Relaxed structures: Fddd RuGa2(001) on F-43m InP(111)B

3 cells of RuGa2(001) on 4 of InP(111)B, with [310] along [10-1]; the film is strained by +2.0% and +1.9% in the plane and −1.1% along its normal. The learned potential PET-MAD placed the film on the substrate, for up to three pairs of terminations. DFT then relaxed up to 6 Å on each side of the interface, with the rest of the substrate held and the rest of the film rigid, and the same atoms of each slab alone.

The interface (66 Ga, 28 In, 28 P and 33 Ru atoms), relaxed in r2SCAN+rVV10:
155
Lattice="8.3241 0 0 -4.162 7.2089 0 0 0 60.48" pbc="T T F"
P -2.079 6.01 7.082
In -2.077 3.839 8.651
In -3.952 7.098 8.657
In -0.203 7.091 8.658
P 6.247 1.202 9.24
In 2.088 3.614 9.542
P 2.087 1.191 9.831
P -0.014 4.817 9.831
P 4.189 4.822 9.832
In 6.242 1.203 12.02
In 2.081 1.203 12.357
In 0.002 4.806 12.356
In 4.161 4.806 12.358
P 0 2.403 13.117
P 4.162 2.403 13.117
P -2.081 6.007 13.117
P 2.081 6.007 13.117
In 0 2.403 15.665
In 4.162 2.403 15.665
In -2.081 6.007 15.665
In 2.081 6.007 15.665
P 0 0 16.515
P 4.162 0 16.515
P -2.081 3.604 16.515
P 2.081 3.604 16.515
In 0 0 19.064
In 4.162 0 19.064
In -2.081 3.604 19.064
In 2.081 3.604 19.064
P 2.081 1.202 19.913
P 6.243 1.202 19.913
P 0 4.806 19.913
P 4.162 4.806 19.913
In 2.081 1.202 22.462
In 6.243 1.202 22.462
In 0 4.806 22.462
In 4.162 4.806 22.462
P 0 2.403 23.312
P 4.162 2.403 23.312
P -2.081 6.007 23.312
P 2.081 6.007 23.312
In -0.016 2.455 25.84
In -2.031 5.973 25.839
In 2.026 5.971 25.843
In 4.157 2.406 25.959
P 4.159 7.2 26.395
P -2.053 3.624 26.806
P 2.033 3.609 26.803
P 0.003 7.17 26.817
In 4.163 7.05 28.857
In 1.706 3.636 29.378
In -1.793 3.86 29.397
In 0.071 7.146 29.398
P 4.106 4.714 29.798
P 1.939 1.108 29.873
P 6.432 1.175 29.884
Ga -0.035 4.932 31.701
Ga 2.68 4.862 31.839
Ru 5.451 0.047 31.901
Ga -1.288 2.49 31.867
Ru 1.381 2.476 31.908
Ru 5.489 4.829 31.894
Ga -1.536 7.145 31.86
Ga 8.174 0.041 31.972
Ga 4.125 2.466 31.961
Ga 2.038 1.314 34.029
Ga 6.17 3.624 34.022
Ga 0.591 3.682 34.004
Ru -0.767 6.039 34.002
Ga 2.048 6.079 34.029
Ga 4.784 1.177 34.068
Ru 7.544 1.273 34.066
Ru 3.397 3.685 34.057
Ga 4.808 5.986 34.071
Ga 0.616 1.227 36.174
Ru 3.392 1.256 36.179
Ga 6.197 1.291 36.198
Ga 4.773 3.643 36.181
Ru -0.764 3.67 36.175
Ga 2.012 3.684 36.173
Ga 0.611 6.034 36.167
Ga -2.108 6.098 36.185
Ru 3.399 6.07 36.185
Ga 6.848 0.025 38.32
Ru 1.316 0.06 38.317
Ga 4.11 0.09 38.316
Ga 2.686 2.428 38.32
Ga -0.052 2.493 38.316
Ru 5.478 2.463 38.317
Ga -1.476 4.831 38.32
Ru 1.316 4.865 38.317
Ga 4.11 4.896 38.316
Ga 2.683 0.029 40.459
Ga -0.05 0.089 40.463
Ru 5.479 0.059 40.46
Ga 6.846 2.432 40.459
Ru 1.316 2.462 40.46
Ga 4.112 2.492 40.463
Ga 2.683 4.835 40.459
Ga -0.05 4.895 40.463
Ru 5.479 4.865 40.46
Ga 4.767 1.227 42.606
Ga 2.029 1.291 42.603
Ru 7.559 1.261 42.603
Ga 0.605 3.63 42.606
Ga -2.133 3.694 42.603
Ru 3.397 3.664 42.603
Ga 4.767 6.033 42.606
Ru -0.765 6.067 42.603
Ga 2.029 6.097 42.603
Ga 0.602 1.23 44.746
Ru 3.398 1.26 44.746
Ga 6.193 1.291 44.75
Ga 4.764 3.633 44.746
Ru -0.765 3.663 44.746
Ga 2.031 3.694 44.75
Ga 0.602 6.036 44.746
Ga -2.131 6.096 44.75
Ru 3.397 6.066 44.746
Ga 6.848 0.025 46.893
Ru 1.316 0.06 46.89
Ga 4.11 0.09 46.89
Ga 2.686 2.428 46.893
Ga -0.052 2.493 46.89
Ru 5.478 2.463 46.89
Ga -1.476 4.831 46.893
Ru 1.316 4.865 46.89
Ga 4.11 4.896 46.89
Ga 2.681 0.033 49.031
Ga -0.045 0.085 49.034
Ru 5.477 0.06 49.001
Ga 6.843 2.436 49.031
Ru 1.315 2.463 49.001
Ga 4.117 2.488 49.034
Ga 2.681 4.839 49.031
Ga -0.045 4.891 49.034
Ru 5.477 4.866 49.001
Ru 7.558 1.258 51.114
Ru 3.396 3.661 51.114
Ru -0.766 6.064 51.114
Ga 4.781 1.226 51.192
Ga 2.005 1.293 51.189
Ga 0.62 3.629 51.192
Ga 6.167 3.696 51.189
Ga 4.781 6.032 51.192
Ga 2.005 6.098 51.189
Ru 3.392 1.259 53.217
Ru -0.77 3.662 53.217
Ru 3.392 6.064 53.217
Ga 0.577 1.252 53.421
Ga 6.217 1.264 53.417
Ga 2.055 3.667 53.417
Ga 4.739 3.655 53.421
Ga -2.107 6.07 53.417
Ga 0.577 6.058 53.421

The strained slab of Fddd RuGa2(001) alone (66 Ga and 33 Ru atoms), relaxed in r2SCAN+rVV10:
99
Lattice="8.3241 0 0 -4.162 7.2089 0 0 0 35.84" pbc="T T F"
Ga 2.704 0.04 7.163
Ga 8.249 0.047 7.164
Ga 4.091 2.445 7.163
Ga 6.869 2.443 7.165
Ga 2.714 4.827 7.155
Ga -0.074 4.868 7.156
Ru 5.475 0.041 7.319
Ru 1.324 2.446 7.319
Ru 5.478 4.846 7.318
Ga 4.766 1.234 9.374
Ru 7.561 1.243 9.378
Ga 2.032 1.254 9.374
Ga 0.603 3.642 9.367
Ru 3.397 3.645 9.384
Ga 6.198 3.661 9.376
Ru -0.762 6.049 9.383
Ga 4.761 6.038 9.375
Ga 2.033 6.053 9.367
Ga 0.604 1.214 11.513
Ru 3.399 1.243 11.522
Ga 6.194 1.271 11.514
Ru -0.763 3.647 11.521
Ga 4.767 3.613 11.514
Ga 2.027 3.674 11.514
Ga 0.608 6.022 11.512
Ru 3.399 6.049 11.521
Ga -2.132 6.079 11.514
Ru 1.317 0.042 13.654
Ga 6.849 0.008 13.657
Ga 4.111 0.073 13.653
Ga 2.687 2.411 13.657
Ru 5.479 2.445 13.654
Ga -0.051 2.475 13.653
Ga -1.475 4.814 13.657
Ru 1.317 4.848 13.654
Ga 4.111 4.878 13.653
Ga 2.685 0.012 15.796
Ru 5.48 0.042 15.797
Ga 8.276 0.072 15.8
Ru 1.318 2.445 15.797
Ga 6.847 2.415 15.796
Ga 4.113 2.475 15.8
Ga 2.685 4.818 15.796
Ru 5.48 4.848 15.797
Ga -0.049 4.878 15.8
Ga 4.768 1.21 17.943
Ru 7.56 1.244 17.94
Ga 2.03 1.274 17.94
Ga 0.606 3.612 17.943
Ru 3.398 3.647 17.94
Ga 6.192 3.677 17.94
Ru -0.764 6.05 17.94
Ga 4.768 6.016 17.943
Ga 2.03 6.08 17.94
Ga 0.604 1.213 20.083
Ru 3.399 1.243 20.083
Ga 6.195 1.273 20.087
Ru -0.763 3.646 20.083
Ga 4.766 3.616 20.083
Ga 2.033 3.676 20.087
Ga 0.604 6.019 20.083
Ru 3.399 6.049 20.083
Ga -2.129 6.079 20.087
Ru 1.317 0.042 22.227
Ga 6.849 0.008 22.23
Ga 4.111 0.073 22.227
Ga 2.687 2.411 22.23
Ru 5.479 2.445 22.227
Ga -0.051 2.475 22.227
Ga -1.475 4.814 22.23
Ru 1.317 4.848 22.227
Ga 4.111 4.878 22.227
Ru 5.479 0.043 24.338
Ru 1.317 2.446 24.338
Ru 5.479 4.848 24.338
Ga 2.683 0.016 24.368
Ga 8.281 0.068 24.371
Ga 6.845 2.419 24.368
Ga 4.119 2.47 24.371
Ga 2.683 4.822 24.368
Ga -0.044 4.873 24.371
Ga 4.783 1.209 26.529
Ru 7.559 1.241 26.451
Ga 2.007 1.275 26.526
Ga 0.621 3.612 26.529
Ru 3.397 3.644 26.451
Ga 6.169 3.678 26.526
Ru -0.765 6.047 26.451
Ga 4.783 6.015 26.529
Ga 2.007 6.081 26.526
Ru 3.393 1.241 28.554
Ru -0.769 3.644 28.554
Ru 3.393 6.047 28.554
Ga 0.578 1.235 28.758
Ga 6.219 1.247 28.754
Ga 2.057 3.65 28.754
Ga 4.74 3.638 28.758
Ga 0.578 6.041 28.758
Ga -2.105 6.053 28.754

The interface (66 Ga, 28 In, 28 P and 33 Ru atoms), relaxed in r2SCAN+rVV10:
155
Lattice="8.3241 0 0 -4.162 7.2089 0 0 0 60.48" pbc="T T F"
In 4.173 2.575 7.73
In -2.222 5.916 7.729
In 2.248 5.921 7.728
P 0.015 0.289 7.846
P -1.818 3.456 7.845
P 1.844 3.461 7.842
P 0.013 7.205 7.914
In 0.009 0.018 10.433
In -2.058 3.595 10.434
In 2.071 3.595 10.431
In 0.01 7.208 10.524
P 2.083 1.206 11.322
P 6.259 1.204 11.322
P 0.007 4.796 11.322
P 4.169 4.805 11.303
In 2.081 1.202 13.862
In 6.243 1.202 13.862
In 0 4.806 13.862
In 4.162 4.806 13.862
P 0 2.403 14.712
P 4.162 2.403 14.712
P -2.081 6.007 14.712
P 2.081 6.007 14.712
In 0 2.403 17.26
In 4.162 2.403 17.26
In -2.081 6.007 17.26
In 2.081 6.007 17.26
P 0 0 18.11
P 4.162 0 18.11
P -2.081 3.604 18.11
P 2.081 3.604 18.11
In 0 0 20.659
In 4.162 0 20.659
In -2.081 3.604 20.659
In 2.081 3.604 20.659
P 2.081 1.202 21.508
P 6.243 1.202 21.508
P 0 4.806 21.508
P 4.162 4.806 21.508
In 2.081 1.202 24.057
In 6.243 1.202 24.057
In 0 4.806 24.057
In 4.162 4.806 24.057
P 2.107 6.008 24.808
P 4.199 2.449 24.898
P -2.125 5.987 24.944
P -0.016 2.371 24.981
In 2.197 5.938 27.339
P 4.179 0.04 27.393
In 4.44 2.691 27.457
In -2.242 5.923 27.529
In -0.014 2.218 27.571
P 2.107 3.549 28.064
P -1.771 3.683 28.8
P 4.013 7.018 28.803
Ga 3.686 0.592 29.447
In 1.86 3.908 30.58
Ga 0.568 1.546 31.234
Ga 5.961 1.557 31.243
Ru -1.123 3.898 31.164
Ga 4.589 3.873 31.218
Ru 3.384 6.522 31.166
Ga 0.623 6.227 31.263
Ga -2.301 6.376 31.283
Ru 3.246 1.51 31.482
Ga 6.706 0.341 33.408
Ru 1.143 0.36 33.448
Ga -0.234 2.782 33.38
Ru 5.327 2.759 33.443
Ga 2.486 2.857 33.401
Ga -1.638 5.074 33.414
Ru 1.157 5.144 33.424
Ga 3.961 5.232 33.371
Ga 3.955 0.315 33.478
Ga 2.509 0.329 35.574
Ga -0.224 0.387 35.568
Ru 5.325 0.35 35.57
Ga 6.697 2.738 35.562
Ru 1.154 2.767 35.564
Ga 3.936 2.775 35.554
Ga 2.545 5.134 35.553
Ga -0.204 5.193 35.56
Ru 5.31 5.164 35.56
Ga 4.607 1.526 37.704
Ga 1.869 1.59 37.701
Ru 7.399 1.56 37.701
Ga 0.445 3.929 37.704
Ga -2.293 3.993 37.701
Ru 3.237 3.963 37.701
Ga 4.607 6.332 37.704
Ru -0.925 6.366 37.701
Ga 1.869 6.396 37.701
Ga 0.442 1.529 39.843
Ru 3.237 1.559 39.844
Ga 6.033 1.59 39.847
Ga 4.604 3.932 39.843
Ru -0.925 3.962 39.844
Ga 1.871 3.993 39.847
Ga 0.442 6.335 39.843
Ga -2.291 6.396 39.847
Ru 3.237 6.365 39.844
Ga 6.688 0.324 41.99
Ru 1.156 0.359 41.987
Ga 3.95 0.389 41.987
Ga 2.526 2.727 41.99
Ga -0.212 2.792 41.987
Ru 5.318 2.761 41.987
Ga -1.636 5.13 41.99
Ru 1.156 5.165 41.987
Ga 3.95 5.195 41.987
Ga 2.523 0.328 44.13
Ga -0.21 0.388 44.134
Ru 5.318 0.358 44.13
Ga 6.685 2.731 44.13
Ru 1.156 2.761 44.13
Ga 3.952 2.791 44.134
Ga 2.523 5.134 44.13
Ga -0.21 5.194 44.134
Ru 5.318 5.164 44.13
Ga 4.607 1.526 46.277
Ga 1.869 1.59 46.274
Ru 7.399 1.56 46.274
Ga 0.445 3.929 46.277
Ga -2.293 3.993 46.274
Ru 3.237 3.963 46.274
Ga 4.607 6.332 46.277
Ru -0.925 6.366 46.274
Ga 1.869 6.396 46.274
Ga 0.44 1.534 48.415
Ru 3.236 1.56 48.385
Ga 6.038 1.585 48.418
Ga 4.602 3.937 48.415
Ru -0.926 3.963 48.385
Ga 1.876 3.988 48.418
Ga 0.44 6.34 48.415
Ga -2.286 6.391 48.418
Ru 3.236 6.366 48.385
Ru 1.154 0.355 50.498
Ru 5.316 2.758 50.498
Ru 1.154 5.161 50.498
Ga 6.702 0.324 50.576
Ga 3.926 0.39 50.573
Ga 2.54 2.727 50.576
Ga -0.236 2.793 50.573
Ga -1.622 5.13 50.576
Ga 3.926 5.196 50.573
Ru 5.312 0.356 52.601
Ru 1.15 2.759 52.601
Ru 5.313 5.162 52.601
Ga 2.497 0.349 52.805
Ga -0.186 0.362 52.801
Ga 3.976 2.765 52.801
Ga 6.66 2.752 52.805
Ga -0.186 5.168 52.801
Ga 2.497 5.155 52.805
